Relaxed structures: ZnO/Mg0.1875Cd0.125Zn0.6875O on ZnO(10−10)

Each layer is strained to the substrate's lattice, and an alloy is one quasirandom cell.

A superlattice of the two layers (Cd4Mg6O64Zn54), relaxed in r2SCAN:
128
Lattice="10.428 0 0 0 6.456 0 0 0 22.7139" pbc="T T T"
O 0.653 1.629 0.898
Zn 3.888 1.645 0.937
O 5.875 1.626 0.868
Zn 9.111 1.633 0.911
O 5.875 4.843 0.882
Zn 9.109 4.844 0.907
O 0.649 4.852 0.912
Zn 3.89 4.824 0.978
Zn 1.285 0.018 1.837
Zn 6.498 0.011 1.822
O 8.472 0.01 1.836
Zn 1.286 3.237 1.848
Zn 6.496 3.232 1.849
O 3.268 0.015 1.853
O 3.26 3.225 1.914
O 8.468 3.238 1.851
O 0.651 3.225 3.716
O 5.878 3.221 3.718
Zn 9.107 3.226 3.716
O 0.655 6.449 3.707
Zn 3.896 6.447 3.711
O 5.876 6.446 3.697
Zn 9.107 6.448 3.705
Zn 3.9 3.224 3.755
Zn 1.281 1.607 4.646
O 3.256 1.598 4.637
Zn 6.507 1.599 4.648
O 8.48 1.606 4.652
Zn 1.283 4.838 4.651
O 3.261 4.844 4.656
Zn 6.505 4.839 4.655
O 8.479 4.84 4.661
O 0.65 1.598 6.513
Zn 3.903 1.594 6.481
O 5.881 1.593 6.521
Zn 9.106 1.598 6.521
O 0.655 4.822 6.523
Zn 3.894 4.821 6.515
O 5.875 4.821 6.529
Zn 9.107 4.823 6.531
O 3.262 3.192 7.412
O 3.259 6.452 7.401
Zn 1.285 3.205 7.462
Zn 6.5 3.205 7.474
O 8.474 3.209 7.472
Zn 1.284 6.44 7.453
Zn 6.502 6.437 7.471
O 8.475 6.442 7.467
Zn 3.895 0.011 9.247
O 0.649 0.006 9.317
Zn 9.11 0.01 9.33
O 0.649 3.19 9.327
Zn 3.89 3.173 9.269
Zn 9.108 3.198 9.338
O 5.877 6.437 9.349
O 5.875 3.209 9.354
O 3.178 4.827 10.015
Zn 1.299 1.595 10.283
O 3.288 1.578 10.264
Zn 6.488 1.592 10.316
O 8.46 1.601 10.303
Zn 1.224 4.828 10.262
Zn 6.56 4.825 10.258
O 8.531 4.835 10.28
Cd 3.902 4.861 12.042
O 0.65 1.592 12.143
Mg 3.876 1.581 12.129
O 5.851 1.612 12.196
Zn 9.115 1.594 12.16
O 6.085 4.84 12.172
O 0.673 4.863 12.157
Zn 9.11 4.862 12.167
O 3.122 3.11 12.987
Zn 1.179 3.214 13.148
Zn 6.616 3.197 13.099
O 8.583 3.221 13.136
Zn 1.26 0.018 13.162
Zn 6.526 0.022 13.17
O 8.501 0.008 13.162
O 3.234 0.097 13.197
O 5.881 -0.001 15.048
O 6.149 3.231 15.022
Mg 9.08 3.241 15.033
O 0.623 3.272 15.039
Cd 3.963 3.257 14.954
O 0.648 6.442 15.028
Zn 3.878 6.435 15.039
Zn 9.116 6.452 15.04
O 3.132 1.528 15.925
Zn 1.183 1.63 15.988
Zn 6.602 1.581 16.001
O 8.572 1.62 16.007
O 8.522 4.848 16.017
Mg 1.26 4.862 16.007
Zn 6.552 4.875 16.045
O 3.215 4.929 16.101
O 0.674 1.645 17.912
Cd 3.891 1.646 17.922
O 6.084 1.618 17.892
Zn 9.114 1.636 17.904
O 0.656 4.841 17.872
Zn 9.124 4.845 17.893
Mg 3.876 4.864 17.925
O 5.858 4.853 17.9
Zn 6.61 6.432 18.836
O 8.577 0.003 18.874
Zn 1.258 3.267 18.896
Zn 6.527 3.262 18.887
O 8.5 3.251 18.878
O 3.134 6.346 18.874
Zn 1.184 6.448 18.896
O 3.231 3.386 19.004
O 6.146 0.007 20.747
O 0.62 0.032 20.793
Cd 3.963 0.003 20.846
Mg 9.073 0.005 20.774
O 0.648 3.242 20.764
O 5.875 3.238 20.755
Zn 3.879 3.257 20.841
Zn 9.114 3.25 20.756
Mg 1.229 1.646 21.737
O 8.54 1.635 21.731
Zn 6.567 1.664 21.737
O 8.523 4.847 21.738
Zn 1.231 4.862 21.729
O 3.173 1.742 21.841
Zn 6.557 4.81 21.751
O 3.184 4.742 21.891
